Relaxed structures from a DFT study of the aqueous oxidation of the Si-Sb bond of SiH2(OH)-SbH2 (a cluster model of antimony-doped silicon) by peracetic acid; 3 further explicit waters, multistep oxidation

They can include metastable forms and fragments. Learned potentials proposed many of the starting structures.

The reactants' complex (2 C, 15 H, 7 O, 1 Sb and 1 Si atoms, singlet), relaxed in B3LYP-D4 in a continuum of water:
26
pbc="F F F"
O -0.168 0.891 -1.966
Si 0.736 -0.172 -2.877
Sb 2.232 -1.641 -1.336
O -0.253 -1.783 2.845
O -0.98 -0.55 2.862
C -0.341 0.463 2.239
C -1.144 1.724 2.311
O 0.737 0.332 1.693
O -2.132 -0.359 -0.48
O 1.286 2.276 -0.2
O -1.017 -2.629 0.502
H 0.35 1.466 -1.333
H 1.534 0.576 -3.887
H -0.248 -1.023 -3.591
H 3.171 -2.131 -2.691
H 3.275 -0.308 -1.034
H -0.532 -2.171 1.945
H -1.382 2.036 1.284
H -0.519 2.505 2.77
H -2.069 1.592 2.885
H -1.463 0.13 -1.016
H -2.867 -0.525 -1.089
H 2.22 2.261 -0.461
H 1.217 1.637 0.545
H -0.212 -2.779 -0.021
H -1.432 -1.819 0.101

The products' complex (2 C, 15 H, 7 O, 1 Sb and 1 Si atoms, singlet), relaxed in B3LYP-D4 in a continuum of water:
26
pbc="F F F"
O -1.376 -2.599 1.898
Si -1.93 -2.471 0.359
Sb 1.057 -1.957 -1.117
O -0.921 -1.631 -0.627
O 0.866 1.811 -1.932
C 1.846 1.773 -1.047
C 3.195 2.078 -1.628
O 1.671 1.485 0.136
O -0.775 1.656 1.436
O -1.053 -0.322 3.264
O -1.484 0.918 -1.158
H -1.272 -1.758 2.428
H -2.081 -3.864 -0.118
H -3.222 -1.741 0.321
H 1.572 -1.966 0.526
H 0.861 -3.671 -1.073
H -1.345 -0.059 -1.019
H 3.529 1.195 -2.199
H 3.919 2.286 -0.831
H 3.134 2.923 -2.329
H 0.129 1.601 1.05
H -0.025 1.501 -1.563
H -0.97 0.418 2.604
H -1.821 -0.094 3.808
H -1.334 1.483 0.652
H -2.168 1.005 -1.839

An intermediate (2 C, 15 H, 7 O, 1 Sb and 1 Si atoms, singlet), relaxed in B3LYP-D4 in a continuum of water:
26
pbc="F F F"
O 0.814 -0.561 2.891
Si 1.318 0.241 1.559
Sb 0.72 -1.282 -0.475
O 0.641 -3.118 0.51
O 2.271 1.42 -0.864
C 1.319 1.514 -1.658
C 1.155 2.699 -2.577
O 0.398 0.603 -1.74
O -1.136 -2.277 2.474
O -2.071 1.272 -0.554
O -2.965 -0.774 1.074
H 0.017 -1.175 2.83
H 2.781 0.379 1.622
H 0.579 1.496 1.326
H -0.824 -1.576 -1.031
H 1.882 -1.732 -1.594
H 1.487 -3.329 0.938
H 1.965 3.425 -2.438
H 0.184 3.179 -2.378
H 1.138 2.351 -3.622
H -1.805 -1.776 1.945
H -0.595 -2.763 1.805
H -1.883 2.055 -0.014
H -1.229 1.089 -1.024
H -2.61 -0.063 0.486
H -3.55 -1.298 0.507

An intermediate (2 C, 15 H, 7 O, 1 Sb and 1 Si atoms, singlet), relaxed in B3LYP-D4 in a continuum of water:
26
pbc="F F F"
O 1.057 2.104 -0.48
Si 2.297 1.513 0.379
Sb 1.275 -0.01 2.266
O -1.428 2.427 1.066
O -0.462 0.426 -1.621
C -0.158 -0.737 -1.193
C -1.111 -1.876 -1.471
O 0.887 -0.951 -0.519
O 1.721 -3.46 0.125
O -2.936 1.402 -1.023
O -0.695 0.034 2.153
H 0.458 1.438 -1.004
H 2.929 2.616 1.128
H 3.274 0.653 -0.312
H 1.524 0.471 3.864
H 1.545 -1.661 2.274
H -0.592 2.591 0.589
H -1.728 -2.026 -0.569
H -1.776 -1.649 -2.314
H -0.561 -2.809 -1.657
H -2.051 2.149 0.353
H 1.469 -4.033 -0.614
H -2.104 1.004 -1.38
H -3.221 2.039 -1.696
H -0.995 0.909 1.782
H 1.383 -2.564 -0.128

An intermediate (2 C, 15 H, 7 O, 1 Sb and 1 Si atoms, singlet), relaxed in B3LYP-D4 in a continuum of water:
26
pbc="F F F"
O 1.758 -1.66 0.388
Si 2.932 -0.75 -0.151
Sb 2.137 1.79 0.24
O 0.542 1.765 1.429
O -0.459 -1.687 -0.812
C -0.616 -0.617 -1.57
C -1.928 -0.572 -2.301
O 0.245 0.256 -1.664
O -2.214 -0.996 1.488
O 0.375 -0.69 2.558
O -2.054 1.638 0.601
H 0.47 -1.673 -0.329
H 4.181 -0.753 0.644
H 3.21 -0.728 -1.604
H 1.535 2.766 -0.987
H 3.113 2.859 1.113
H 0.499 0.894 1.919
H -2.043 0.383 -2.828
H -2.755 -0.716 -1.589
H -1.966 -1.403 -3.023
H -1.848 -1.497 0.739
H -2.241 -0.068 1.152
H -0.561 -0.859 2.304
H 0.899 -1.132 1.845
H -2.118 1.69 -0.364
H -1.092 1.758 0.801

A reactant or product on its own (5 H, 2 O, 1 Sb and 1 Si atoms, singlet), relaxed in B3LYP-D4 in a continuum of water:
9
pbc="F F F"
O -0.584 -0.656 1.522
Si -1.099 0.124 0.151
O 0.048 1.052 -0.536
Sb 1.868 0.606 -1.368
H -0.342 -0.12 2.293
H -2.237 1.016 0.481
H -1.51 -0.987 -0.737
H 2.495 -0.077 0.086
H 1.361 -0.959 -1.892
